Relaxed structures from a DFT study of an adlayer of atomic Si on Mo/Si-terminated tetragonal MoSi2(110)

They can include metastable forms and reference structures, such as a clean host or a free molecule. Learned potentials proposed many of the starting structures, and made any amorphous part.

A slab (Mo28Si57), relaxed in rev-vdW-DF2 with the first 42 atoms held:
85
Lattice="12.0174 0 0 -6.0044 10.4182 0 0 0 22.5" pbc="T T F"
Si 10.746 0.245 6
Mo 8.155 0.744 6
Si 5.564 1.243 6
Si 3.021 1.733 6
Mo 0.43 2.232 6
Si 9.857 2.732 6
Si 7.314 3.222 6
Mo 4.723 3.721 6
Si 2.132 4.22 6
Si -0.411 4.71 6
Mo -3.002 5.209 6
Si 6.424 5.708 6
Si 3.881 6.198 6
Mo 1.29 6.697 6
Si -1.301 7.197 6
Si -3.844 7.686 6
Mo 5.583 8.186 6
Si 2.992 8.685 6
Si 0.449 9.175 6
Mo -2.142 9.674 6
Si -4.733 10.173 6
Mo 0 0 8.274
Si 9.426 0.499 8.274
Si 6.884 0.989 8.274
Mo 4.293 1.488 8.274
Si 1.702 1.988 8.274
Si -0.841 2.477 8.274
Mo 8.585 2.977 8.274
Si 5.994 3.476 8.274
Si 3.451 3.966 8.274
Mo 0.86 4.465 8.274
Si -1.731 4.964 8.274
Si 7.744 5.454 8.274
Mo 5.153 5.953 8.274
Si 2.562 6.452 8.274
Si 0.019 6.942 8.274
Mo -2.572 7.441 8.274
Si 6.854 7.941 8.274
Si 4.312 8.431 8.274
Mo 1.721 8.93 8.274
Si -0.871 9.429 8.274
Si -3.413 9.919 8.274
Mo 8.159 0.744 10.523
Mo 0.433 2.232 10.543
Mo 4.723 3.721 10.506
Mo 9.013 5.21 10.542
Mo 1.287 6.697 10.523
Si -3.851 7.699 10.547
Mo 5.577 8.168 10.496
Mo -2.136 9.692 10.496
Si -4.725 10.161 10.547
Si 10.744 0.225 10.558
Si 5.572 1.248 10.561
Si 3.018 1.742 10.574
Si 9.863 2.732 10.607
Si 7.32 3.22 10.582
Si 2.125 4.221 10.582
Si -0.417 4.709 10.607
Si 6.427 5.699 10.574
Si 3.873 6.193 10.561
Si -1.298 7.217 10.557
Si 2.99 8.675 10.562
Si 0.451 9.185 10.562
Mo 4.313 1.517 12.713
Mo 5.132 5.924 12.713
Mo -2.601 7.52 12.693
Mo 1.72 8.93 12.713
Mo 6.042 10.339 12.693
Si 9.415 0.451 12.833
Si 6.922 1.011 12.824
Si -0.794 2.25 12.847
Mo 8.628 2.956 12.785
Si 6 3.468 12.799
Si 3.445 3.973 12.799
Mo 0.816 4.485 12.786
Si -1.778 5.191 12.846
Si 2.523 6.431 12.824
Si 0.03 6.99 12.833
Si 6.827 7.878 12.793
Si 4.335 8.409 12.799
Si -0.895 9.451 12.8
Si -3.387 9.982 12.793
Si 1.7 1.953 12.875
Si 7.745 5.488 12.874
Si -1.29 3.72 14.524

A slab (Mo28Si57), relaxed in rev-vdW-DF2 with the first 42 atoms held:
85
Lattice="12.0174 0 0 -6.0044 10.4182 0 0 0 22.5" pbc="T T F"
Si 10.746 0.245 6
Mo 8.155 0.744 6
Si 5.564 1.243 6
Si 3.021 1.733 6
Mo 0.43 2.232 6
Si 9.857 2.732 6
Si 7.314 3.222 6
Mo 4.723 3.721 6
Si 2.132 4.22 6
Si -0.411 4.71 6
Mo -3.002 5.209 6
Si 6.424 5.708 6
Si 3.881 6.198 6
Mo 1.29 6.697 6
Si -1.301 7.197 6
Si -3.844 7.686 6
Mo 5.583 8.186 6
Si 2.992 8.685 6
Si 0.449 9.175 6
Mo -2.142 9.674 6
Si -4.733 10.173 6
Mo 0 0 8.274
Si 9.426 0.499 8.274
Si 6.884 0.989 8.274
Mo 4.293 1.488 8.274
Si 1.702 1.988 8.274
Si -0.841 2.477 8.274
Mo 8.585 2.977 8.274
Si 5.994 3.476 8.274
Si 3.451 3.966 8.274
Mo 0.86 4.465 8.274
Si -1.731 4.964 8.274
Si 7.744 5.454 8.274
Mo 5.153 5.953 8.274
Si 2.562 6.452 8.274
Si 0.019 6.942 8.274
Mo -2.572 7.441 8.274
Si 6.854 7.941 8.274
Si 4.312 8.431 8.274
Mo 1.721 8.93 8.274
Si -0.871 9.429 8.274
Si -3.413 9.919 8.274
Mo 8.155 0.742 10.513
Si 3.031 1.733 10.548
Si 9.847 2.738 10.548
Mo 4.723 3.728 10.512
Mo -3.006 5.217 10.512
Mo 1.291 6.702 10.507
Mo 5.583 8.188 10.507
Mo -2.137 9.671 10.512
Si 10.748 0.246 10.594
Si 5.578 1.243 10.556
Mo 0.43 2.235 10.564
Si 7.301 3.228 10.556
Si 2.13 4.224 10.594
Si -0.409 4.715 10.592
Si 6.424 5.716 10.569
Si 3.876 6.203 10.565
Si -1.296 7.195 10.567
Si -3.848 7.694 10.567
Si 2.998 8.686 10.566
Si 0.45 9.173 10.569
Si -4.735 10.174 10.592
Mo 4.326 1.486 12.695
Mo 8.553 2.99 12.695
Mo 5.15 5.988 12.715
Mo -2.571 7.447 12.717
Mo 1.725 8.907 12.716
Mo 0.007 0.033 12.789
Si 9.375 0.513 12.844
Si 6.922 0.985 12.83
Si 1.827 1.964 12.835
Si -0.966 2.509 12.835
Si 5.957 3.492 12.829
Si 3.504 3.964 12.844
Mo 0.855 4.444 12.788
Si -1.784 4.972 12.832
Si 7.758 5.46 12.814
Si 2.528 6.44 12.803
Si 0.048 6.925 12.806
Si 6.827 7.97 12.806
Si 4.346 8.456 12.804
Si -0.884 9.435 12.815
Si -3.359 9.922 12.832
Si 0.432 2.245 14.658

A slab (Mo28Si59), relaxed in rev-vdW-DF2 with the first 42 atoms held:
87
Lattice="12.0174 0 0 -6.0044 10.4182 0 0 0 22.5" pbc="T T F"
Si 10.746 0.245 6
Mo 8.155 0.744 6
Si 5.564 1.243 6
Si 3.021 1.733 6
Mo 0.43 2.232 6
Si 9.857 2.732 6
Si 7.314 3.222 6
Mo 4.723 3.721 6
Si 2.132 4.22 6
Si -0.411 4.71 6
Mo -3.002 5.209 6
Si 6.424 5.708 6
Si 3.881 6.198 6
Mo 1.29 6.697 6
Si -1.301 7.197 6
Si -3.844 7.686 6
Mo 5.583 8.186 6
Si 2.992 8.685 6
Si 0.449 9.175 6
Mo -2.142 9.674 6
Si -4.733 10.173 6
Mo 0 0 8.274
Si 9.426 0.499 8.274
Si 6.884 0.989 8.274
Mo 4.293 1.488 8.274
Si 1.702 1.988 8.274
Si -0.841 2.477 8.274
Mo 8.585 2.977 8.274
Si 5.994 3.476 8.274
Si 3.451 3.966 8.274
Mo 0.86 4.465 8.274
Si -1.731 4.964 8.274
Si 7.744 5.454 8.274
Mo 5.153 5.953 8.274
Si 2.562 6.452 8.274
Si 0.019 6.942 8.274
Mo -2.572 7.441 8.274
Si 6.854 7.941 8.274
Si 4.312 8.431 8.274
Mo 1.721 8.93 8.274
Si -0.871 9.429 8.274
Si -3.413 9.919 8.274
Si 10.77 0.238 10.542
Mo 8.147 0.746 10.547
Mo 0.427 2.23 10.52
Mo 4.723 3.713 10.512
Mo -3.002 5.218 10.512
Mo 1.294 6.701 10.52
Mo 5.591 8.185 10.547
Si 2.968 8.693 10.542
Mo -2.142 9.675 10.514
Si 5.553 1.248 10.55
Si 3.007 1.735 10.558
Si 9.857 2.759 10.566
Si 7.307 3.23 10.583
Si 2.135 4.215 10.568
Si -0.414 4.716 10.568
Si 6.431 5.7 10.584
Si 3.881 6.172 10.567
Si -1.286 7.196 10.558
Si -3.832 7.683 10.55
Si 0.441 9.174 10.583
Si -4.725 10.175 10.583
Si 9.524 0.685 12.677
Mo 4.261 1.489 12.697
Mo 0.86 4.466 12.705
Mo -2.541 7.442 12.697
Si 4.215 8.247 12.678
Si 6.767 0.957 12.842
Si 1.659 1.971 12.834
Si -0.786 2.516 12.848
Mo 8.585 2.971 12.764
Si 5.961 3.464 12.843
Si 3.471 3.953 12.823
Si -1.75 4.979 12.823
Si 7.777 5.468 12.844
Mo 5.154 5.96 12.764
Si 2.507 6.416 12.848
Si 0.062 6.96 12.834
Si 6.971 7.974 12.842
Mo 1.766 8.957 12.785
Si -0.905 9.434 12.832
Si -3.379 9.916 12.832
Mo 5.968 10.392 12.784
Si 3.865 9.674 14.526
Si 8.198 1.077 14.733
Si 5.54 7.858 14.733

A slab (Mo28Si59), relaxed in rev-vdW-DF2 with the first 42 atoms held:
87
Lattice="12.0174 0 0 -6.0044 10.4182 0 0 0 22.5" pbc="T T F"
Si 10.746 0.245 6
Mo 8.155 0.744 6
Si 5.564 1.243 6
Si 3.021 1.733 6
Mo 0.43 2.232 6
Si 9.857 2.732 6
Si 7.314 3.222 6
Mo 4.723 3.721 6
Si 2.132 4.22 6
Si -0.411 4.71 6
Mo -3.002 5.209 6
Si 6.424 5.708 6
Si 3.881 6.198 6
Mo 1.29 6.697 6
Si -1.301 7.197 6
Si -3.844 7.686 6
Mo 5.583 8.186 6
Si 2.992 8.685 6
Si 0.449 9.175 6
Mo -2.142 9.674 6
Si -4.733 10.173 6
Mo 0 0 8.274
Si 9.426 0.499 8.274
Si 6.884 0.989 8.274
Mo 4.293 1.488 8.274
Si 1.702 1.988 8.274
Si -0.841 2.477 8.274
Mo 8.585 2.977 8.274
Si 5.994 3.476 8.274
Si 3.451 3.966 8.274
Mo 0.86 4.465 8.274
Si -1.731 4.964 8.274
Si 7.744 5.454 8.274
Mo 5.153 5.953 8.274
Si 2.562 6.452 8.274
Si 0.019 6.942 8.274
Mo -2.572 7.441 8.274
Si 6.854 7.941 8.274
Si 4.312 8.431 8.274
Mo 1.721 8.93 8.274
Si -0.871 9.429 8.274
Si -3.413 9.919 8.274
Mo 8.149 0.744 10.54
Mo 0.432 2.23 10.497
Mo 4.724 3.728 10.55
Si -0.425 4.697 10.548
Mo 9.01 5.207 10.514
Mo 1.285 6.682 10.509
Si -3.83 7.692 10.533
Mo 5.594 8.198 10.525
Si 2.969 8.671 10.521
Mo -2.136 9.674 10.521
Si 10.746 0.276 10.561
Si 5.57 1.247 10.605
Si 3.028 1.726 10.578
Si 9.848 2.741 10.578
Si 7.3 3.224 10.606
Si 2.138 4.198 10.559
Si 6.428 5.723 10.573
Si 3.882 6.21 10.577
Si -1.289 7.182 10.558
Si 0.433 9.155 10.561
Si -4.717 10.182 10.574
Si 4.293 8.678 12.643
Mo 0.008 0.02 12.75
Mo 0.831 4.397 12.686
Mo -2.554 7.428 12.683
Mo 1.778 8.852 12.739
Si 6.905 0.749 12.834
Mo 4.342 1.467 12.783
Si 1.712 1.962 12.781
Si -0.861 2.478 12.781
Mo 8.535 3.01 12.78
Si -1.75 4.953 12.814
Si 7.779 5.499 12.84
Mo 5.086 6.081 12.794
Si 2.483 6.264 12.776
Si 0.027 6.877 12.843
Si 6.947 7.919 12.778
Si -0.877 9.364 12.837
Si 9.401 0.543 12.866
Si 5.938 3.751 12.866
Si 3.439 3.954 12.876
Si -3.357 9.916 12.852
Si 6.446 2.236 14.503
Si 3.398 7.579 14.512
Si 5.635 8.491 14.679

A slab (Mo28Si59), relaxed in rev-vdW-DF2 with the first 42 atoms held:
87
Lattice="12.0174 0 0 -6.0044 10.4182 0 0 0 22.5" pbc="T T F"
Si 10.746 0.245 6
Mo 8.155 0.744 6
Si 5.564 1.243 6
Si 3.021 1.733 6
Mo 0.43 2.232 6
Si 9.857 2.732 6
Si 7.314 3.222 6
Mo 4.723 3.721 6
Si 2.132 4.22 6
Si -0.411 4.71 6
Mo -3.002 5.209 6
Si 6.424 5.708 6
Si 3.881 6.198 6
Mo 1.29 6.697 6
Si -1.301 7.197 6
Si -3.844 7.686 6
Mo 5.583 8.186 6
Si 2.992 8.685 6
Si 0.449 9.175 6
Mo -2.142 9.674 6
Si -4.733 10.173 6
Mo 0 0 8.274
Si 9.426 0.499 8.274
Si 6.884 0.989 8.274
Mo 4.293 1.488 8.274
Si 1.702 1.988 8.274
Si -0.841 2.477 8.274
Mo 8.585 2.977 8.274
Si 5.994 3.476 8.274
Si 3.451 3.966 8.274
Mo 0.86 4.465 8.274
Si -1.731 4.964 8.274
Si 7.744 5.454 8.274
Mo 5.153 5.953 8.274
Si 2.562 6.452 8.274
Si 0.019 6.942 8.274
Mo -2.572 7.441 8.274
Si 6.854 7.941 8.274
Si 4.312 8.431 8.274
Mo 1.721 8.93 8.274
Si -0.871 9.429 8.274
Si -3.413 9.919 8.274
Mo 8.153 0.739 10.524
Si 3.03 1.717 10.522
Mo 0.416 2.235 10.536
Mo 4.723 3.716 10.542
Mo 9.013 5.199 10.524
Mo 1.299 6.703 10.498
Si -1.281 7.19 10.531
Si -3.848 7.686 10.54
Mo 5.586 8.195 10.527
Mo -2.14 9.676 10.505
Si 10.742 0.241 10.59
Si 5.57 1.222 10.56
Si 9.837 2.733 10.552
Si 7.298 3.224 10.597
Si 2.139 4.245 10.562
Si -0.421 4.722 10.585
Si 6.426 5.702 10.602
Si 3.89 6.207 10.58
Si 3.002 8.684 10.565
Si 0.447 9.166 10.569
Si -4.739 10.181 10.589
Mo 4.2 1.445 12.736
Si 1.789 2.183 12.656
Mo -2.515 7.437 12.655
Mo 1.738 8.915 12.71
Mo 0.046 0.032 12.817
Si 9.385 0.502 12.838
Si 6.87 0.938 12.823
Si -0.966 2.47 12.781
Mo 8.526 2.958 12.762
Mo 0.862 4.471 12.753
Si 7.862 5.608 12.825
Mo 5.189 5.975 12.779
Si 2.563 6.474 12.784
Si 0.039 6.948 12.793
Si 6.859 7.95 12.837
Si 4.359 8.451 12.832
Si -0.867 9.41 12.834
Si -3.405 9.737 12.778
Si 5.86 3.267 12.856
Si 3.474 4.002 12.877
Si -1.727 4.967 12.89
Si 2.22 0.844 14.533
Si 6.86 4.46 14.522
Si 0.471 2.52 14.678

A slab (Mo28Si59), relaxed in rev-vdW-DF2 with the first 42 atoms held:
87
Lattice="12.0174 0 0 -6.0044 10.4182 0 0 0 22.5" pbc="T T F"
Si 10.746 0.245 6
Mo 8.155 0.744 6
Si 5.564 1.243 6
Si 3.021 1.733 6
Mo 0.43 2.232 6
Si 9.857 2.732 6
Si 7.314 3.222 6
Mo 4.723 3.721 6
Si 2.132 4.22 6
Si -0.411 4.71 6
Mo -3.002 5.209 6
Si 6.424 5.708 6
Si 3.881 6.198 6
Mo 1.29 6.697 6
Si -1.301 7.197 6
Si -3.844 7.686 6
Mo 5.583 8.186 6
Si 2.992 8.685 6
Si 0.449 9.175 6
Mo -2.142 9.674 6
Si -4.733 10.173 6
Mo 0 0 8.274
Si 9.426 0.499 8.274
Si 6.884 0.989 8.274
Mo 4.293 1.488 8.274
Si 1.702 1.988 8.274
Si -0.841 2.477 8.274
Mo 8.585 2.977 8.274
Si 5.994 3.476 8.274
Si 3.451 3.966 8.274
Mo 0.86 4.465 8.274
Si -1.731 4.964 8.274
Si 7.744 5.454 8.274
Mo 5.153 5.953 8.274
Si 2.562 6.452 8.274
Si 0.019 6.942 8.274
Mo -2.572 7.441 8.274
Si 6.854 7.941 8.274
Si 4.312 8.431 8.274
Mo 1.721 8.93 8.274
Si -0.871 9.429 8.274
Si -3.413 9.919 8.274
Mo 8.152 0.744 10.546
Mo 0.423 2.226 10.522
Mo 4.723 3.71 10.53
Mo -3.001 5.215 10.513
Si 3.874 6.182 10.547
Mo 1.289 6.688 10.506
Si -1.289 7.19 10.549
Si -3.831 7.695 10.534
Mo 5.592 8.207 10.528
Si 2.967 8.689 10.523
Mo -2.14 9.681 10.519
Si 10.749 0.25 10.59
Si 5.564 1.247 10.603
Si 3.019 1.733 10.587
Si 9.854 2.751 10.566
Si 7.305 3.231 10.591
Si 2.138 4.207 10.574
Si -0.412 4.711 10.561
Si 6.438 5.718 10.562
Si 0.433 9.16 10.561
Si -4.729 10.182 10.589
Si 4.205 8.292 12.645
Mo 0.858 4.44 12.708
Mo 5.153 6.022 12.72
Mo -2.547 7.454 12.678
Mo 1.761 8.863 12.74
Mo 11.967 0.001 12.816
Si 9.45 0.703 12.809
Si 6.891 0.777 12.833
Mo 4.319 1.471 12.783
Si 1.674 1.944 12.817
Si -0.832 2.538 12.816
Mo 8.543 3.038 12.761
Si 5.96 3.687 12.827
Si -1.755 4.984 12.82
Si 7.767 5.527 12.849
Si 2.541 6.381 12.825
Si 0.047 6.922 12.803
Si 6.958 7.976 12.783
Si -0.882 9.388 12.829
Si -3.358 9.926 12.841
Si 3.46 3.997 12.86
Si 6.453 2.238 14.527
Si 3.732 9.58 14.552
Si 5.49 7.909 14.665

A slab (Mo28Si63), relaxed in rev-vdW-DF2 with the first 42 atoms held:
91
Lattice="12.0174 0 0 -6.0044 10.4182 0 0 0 22.5" pbc="T T F"
Si 10.746 0.245 6
Mo 8.155 0.744 6
Si 5.564 1.243 6
Si 3.021 1.733 6
Mo 0.43 2.232 6
Si 9.857 2.732 6
Si 7.314 3.222 6
Mo 4.723 3.721 6
Si 2.132 4.22 6
Si -0.411 4.71 6
Mo -3.002 5.209 6
Si 6.424 5.708 6
Si 3.881 6.198 6
Mo 1.29 6.697 6
Si -1.301 7.197 6
Si -3.844 7.686 6
Mo 5.583 8.186 6
Si 2.992 8.685 6
Si 0.449 9.175 6
Mo -2.142 9.674 6
Si -4.733 10.173 6
Mo 0 0 8.274
Si 9.426 0.499 8.274
Si 6.884 0.989 8.274
Mo 4.293 1.488 8.274
Si 1.702 1.988 8.274
Si -0.841 2.477 8.274
Mo 8.585 2.977 8.274
Si 5.994 3.476 8.274
Si 3.451 3.966 8.274
Mo 0.86 4.465 8.274
Si -1.731 4.964 8.274
Si 7.744 5.454 8.274
Mo 5.153 5.953 8.274
Si 2.562 6.452 8.274
Si 0.019 6.942 8.274
Mo -2.572 7.441 8.274
Si 6.854 7.941 8.274
Si 4.312 8.431 8.274
Mo 1.721 8.93 8.274
Si -0.871 9.429 8.274
Si -3.413 9.919 8.274
Mo 8.156 0.756 10.515
Si 3.032 1.712 10.523
Mo 0.419 2.242 10.538
Mo 4.728 3.722 10.544
Mo 9.019 5.198 10.547
Si 6.407 5.697 10.549
Si 3.898 6.197 10.546
Mo 1.292 6.703 10.542
Mo 5.579 8.184 10.522
Si 0.457 9.173 10.55
Mo -2.137 9.662 10.519
Si -4.758 10.181 10.536
Si 10.733 0.253 10.576
Si 5.573 1.223 10.559
Si 9.844 2.732 10.565
Si 7.305 3.221 10.598
Si 2.141 4.24 10.587
Si -0.398 4.713 10.564
Si -1.301 7.196 10.552
Si -3.855 7.687 10.552
Si 3.005 8.704 10.561
Mo 4.226 1.399 12.722
Si 1.752 2.119 12.678
Si 7.713 5.642 12.692
Si 2.668 6.602 12.708
Mo 1.74 8.928 12.727
Si -3.498 9.738 12.673
Mo 0.035 0.035 12.756
Si 9.394 0.527 12.83
Si 6.91 0.943 12.834
Si -0.92 2.451 12.846
Mo 8.54 2.992 12.784
Mo 0.907 4.452 12.804
Si -1.672 4.91 12.816
Mo 5.151 5.962 12.795
Si -0.051 6.926 12.814
Mo -2.588 7.436 12.753
Si -0.789 9.433 12.821
Si 5.91 3.229 12.876
Si 3.518 3.824 12.851
Si 6.77 7.967 12.865
Si 4.352 8.499 12.854
Si 2.121 0.716 14.533
Si 6.832 4.548 14.571
Si 3.11 5.316 14.64
Si 1.365 6.989 14.739
Si 0.459 2.51 14.813
Si -2.952 5.473 14.772
Si -2.183 9.395 14.779

A slab (Mo28Si63), relaxed in rev-vdW-DF2 with the first 42 atoms held:
91
Lattice="12.0174 0 0 -6.0044 10.4182 0 0 0 22.5" pbc="T T F"
Si 10.746 0.245 6
Mo 8.155 0.744 6
Si 5.564 1.243 6
Si 3.021 1.733 6
Mo 0.43 2.232 6
Si 9.857 2.732 6
Si 7.314 3.222 6
Mo 4.723 3.721 6
Si 2.132 4.22 6
Si -0.411 4.71 6
Mo -3.002 5.209 6
Si 6.424 5.708 6
Si 3.881 6.198 6
Mo 1.29 6.697 6
Si -1.301 7.197 6
Si -3.844 7.686 6
Mo 5.583 8.186 6
Si 2.992 8.685 6
Si 0.449 9.175 6
Mo -2.142 9.674 6
Si -4.733 10.173 6
Mo 0 0 8.274
Si 9.426 0.499 8.274
Si 6.884 0.989 8.274
Mo 4.293 1.488 8.274
Si 1.702 1.988 8.274
Si -0.841 2.477 8.274
Mo 8.585 2.977 8.274
Si 5.994 3.476 8.274
Si 3.451 3.966 8.274
Mo 0.86 4.465 8.274
Si -1.731 4.964 8.274
Si 7.744 5.454 8.274
Mo 5.153 5.953 8.274
Si 2.562 6.452 8.274
Si 0.019 6.942 8.274
Mo -2.572 7.441 8.274
Si 6.854 7.941 8.274
Si 4.312 8.431 8.274
Mo 1.721 8.93 8.274
Si -0.871 9.429 8.274
Si -3.413 9.919 8.274
Si 10.744 0.23 10.522
Mo 8.152 0.746 10.544
Si 5.55 1.247 10.548
Si 3.048 1.749 10.538
Mo 0.431 2.249 10.537
Si 9.828 2.738 10.539
Mo -2.996 5.198 10.534
Mo 1.285 6.68 10.523
Si -3.824 7.673 10.529
Mo 5.577 8.188 10.524
Si 2.978 8.673 10.54
Mo -2.139 9.68 10.52
Si -4.716 10.168 10.537
Si 7.303 3.212 10.595
Mo 4.722 3.72 10.558
Si 2.142 4.225 10.611
Si -0.409 4.712 10.591
Si 6.432 5.719 10.571
Si 3.88 6.208 10.57
Si -1.289 7.195 10.559
Si 0.435 9.161 10.555
Mo 0.015 0.005 12.736
Si 6.771 0.859 12.72
Si 1.747 1.828 12.655
Si -0.927 2.372 12.675
Mo -2.612 7.453 12.732
Si 6.943 8.108 12.681
Mo 1.698 8.931 12.718
Si 9.483 0.427 12.776
Mo 4.283 1.486 12.806
Mo 8.604 2.91 12.816
Mo 0.859 4.481 12.815
Si -1.699 5.096 12.84
Si 7.787 5.306 12.807
Mo 5.233 6.021 12.759
Si 2.514 6.486 12.85
Si 0.027 6.958 12.829
Si 4.229 8.409 12.799
Si -0.917 9.391 12.844
Si -3.353 9.916 12.844
Si 5.976 3.611 12.865
Si 3.526 4.207 12.912
Si 2.589 2.852 14.596
Si 7.378 6.795 14.582
Si 8.078 0.44 14.722
Si 0.336 1.76 14.726
Si 6.357 2.141 14.687
Si -1.305 3.637 14.661
Si 5.645 8.485 14.744

A slab (Mo28Si63), relaxed in rev-vdW-DF2 with the first 42 atoms held:
91
Lattice="12.0174 0 0 -6.0044 10.4182 0 0 0 22.5" pbc="T T F"
Si 10.746 0.245 6
Mo 8.155 0.744 6
Si 5.564 1.243 6
Si 3.021 1.733 6
Mo 0.43 2.232 6
Si 9.857 2.732 6
Si 7.314 3.222 6
Mo 4.723 3.721 6
Si 2.132 4.22 6
Si -0.411 4.71 6
Mo -3.002 5.209 6
Si 6.424 5.708 6
Si 3.881 6.198 6
Mo 1.29 6.697 6
Si -1.301 7.197 6
Si -3.844 7.686 6
Mo 5.583 8.186 6
Si 2.992 8.685 6
Si 0.449 9.175 6
Mo -2.142 9.674 6
Si -4.733 10.173 6
Mo 0 0 8.274
Si 9.426 0.499 8.274
Si 6.884 0.989 8.274
Mo 4.293 1.488 8.274
Si 1.702 1.988 8.274
Si -0.841 2.477 8.274
Mo 8.585 2.977 8.274
Si 5.994 3.476 8.274
Si 3.451 3.966 8.274
Mo 0.86 4.465 8.274
Si -1.731 4.964 8.274
Si 7.744 5.454 8.274
Mo 5.153 5.953 8.274
Si 2.562 6.452 8.274
Si 0.019 6.942 8.274
Mo -2.572 7.441 8.274
Si 6.854 7.941 8.274
Si 4.312 8.431 8.274
Mo 1.721 8.93 8.274
Si -0.871 9.429 8.274
Si -3.413 9.919 8.274
Si 10.748 0.221 10.528
Mo 8.149 0.754 10.541
Mo 0.435 2.236 10.55
Mo 4.726 3.711 10.549
Mo 9.012 5.196 10.528
Mo 1.283 6.677 10.511
Si -1.29 7.194 10.541
Si -3.836 7.682 10.526
Mo 5.583 8.195 10.525
Si 2.976 8.67 10.53
Si 0.428 9.156 10.544
Mo -2.14 9.693 10.511
Si -4.712 10.144 10.542
Si 5.54 1.262 10.551
Si 3.036 1.748 10.564
Si 9.832 2.747 10.552
Si 7.305 3.233 10.625
Si 2.147 4.221 10.604
Si -0.415 4.712 10.59
Si 6.436 5.722 10.581
Si 3.875 6.207 10.569
Si 9.462 0.471 12.743
Si 6.764 0.845 12.674
Si 1.729 1.784 12.714
Si -0.892 2.358 12.691
Mo 5.156 6.051 12.722
Mo -2.554 7.461 12.661
Mo 1.69 8.937 12.705
Mo 4.291 1.506 12.829
Mo 8.614 2.942 12.84
Mo 0.865 4.485 12.811
Si -1.74 5.092 12.827
Si 2.519 6.474 12.849
Si 0.034 6.943 12.822
Si 6.981 7.94 12.809
Si 4.19 8.423 12.785
Si -0.908 9.386 12.834
Mo 5.983 10.38 12.769
Si 6.018 3.705 12.897
Si 3.528 4.158 12.878
Si 7.786 5.517 12.898
Si -3.346 9.879 12.852
Si 6.454 2.11 14.595
Si 2.377 2.968 14.61
Si -1.113 3.66 14.634
Si 8.13 0.204 14.727
Si 5.569 8.004 14.706
Si 0.238 1.556 14.851
Si 4.701 10.169 15.156

A slab (Mo28Si63), relaxed in rev-vdW-DF2 with the first 42 atoms held:
91
Lattice="12.0174 0 0 -6.0044 10.4182 0 0 0 22.5" pbc="T T F"
Si 10.746 0.245 6
Mo 8.155 0.744 6
Si 5.564 1.243 6
Si 3.021 1.733 6
Mo 0.43 2.232 6
Si 9.857 2.732 6
Si 7.314 3.222 6
Mo 4.723 3.721 6
Si 2.132 4.22 6
Si -0.411 4.71 6
Mo -3.002 5.209 6
Si 6.424 5.708 6
Si 3.881 6.198 6
Mo 1.29 6.697 6
Si -1.301 7.197 6
Si -3.844 7.686 6
Mo 5.583 8.186 6
Si 2.992 8.685 6
Si 0.449 9.175 6
Mo -2.142 9.674 6
Si -4.733 10.173 6
Mo 0 0 8.274
Si 9.426 0.499 8.274
Si 6.884 0.989 8.274
Mo 4.293 1.488 8.274
Si 1.702 1.988 8.274
Si -0.841 2.477 8.274
Mo 8.585 2.977 8.274
Si 5.994 3.476 8.274
Si 3.451 3.966 8.274
Mo 0.86 4.465 8.274
Si -1.731 4.964 8.274
Si 7.744 5.454 8.274
Mo 5.153 5.953 8.274
Si 2.562 6.452 8.274
Si 0.019 6.942 8.274
Mo -2.572 7.441 8.274
Si 6.854 7.941 8.274
Si 4.312 8.431 8.274
Mo 1.721 8.93 8.274
Si -0.871 9.429 8.274
Si -3.413 9.919 8.274
Mo 8.149 0.747 10.53
Mo 0.432 2.222 10.546
Si 9.843 2.743 10.538
Si 7.326 3.218 10.546
Mo 4.72 3.705 10.542
Si -0.393 4.708 10.535
Mo -3.003 5.211 10.534
Si 6.418 5.727 10.537
Mo 1.29 6.692 10.515
Mo 5.591 8.189 10.534
Si 2.979 8.682 10.534
Mo -2.141 9.691 10.528
Si 10.745 0.219 10.587
Si 5.563 1.243 10.585
Si 3.027 1.725 10.571
Si 2.128 4.21 10.551
Si 3.865 6.186 10.563
Si -1.288 7.213 10.558
Si -3.835 7.701 10.551
Si 0.436 9.17 10.558
Si -4.729 10.17 10.607
Si -0.909 2.357 12.699
Si 6.074 3.618 12.706
Mo 0.808 4.422 12.749
Si -1.655 5.126 12.685
Mo 5.137 5.944 12.74
Mo -2.55 7.442 12.729
Si 4.222 8.26 12.706
Mo 1.768 8.907 12.724
Mo 11.96 0.014 12.83
Si 9.362 0.614 12.81
Si 6.873 0.838 12.809
Mo 4.352 1.507 12.798
Si 1.755 1.963 12.846
Mo 8.583 3.045 12.791
Si 3.382 3.967 12.798
Si 7.687 5.521 12.79
Si 6.936 7.988 12.827
Si -0.87 9.394 12.834
Si 2.496 6.382 12.862
Si 0.084 6.96 12.851
Si -3.339 9.94 12.89
Si 6.469 2.283 14.625
Si -1.229 3.77 14.565
Si 3.761 9.567 14.618
Si 0.403 1.946 14.836
Si 4.773 4.017 14.77
Si -2.953 5.49 14.766
Si 5.513 7.907 14.76
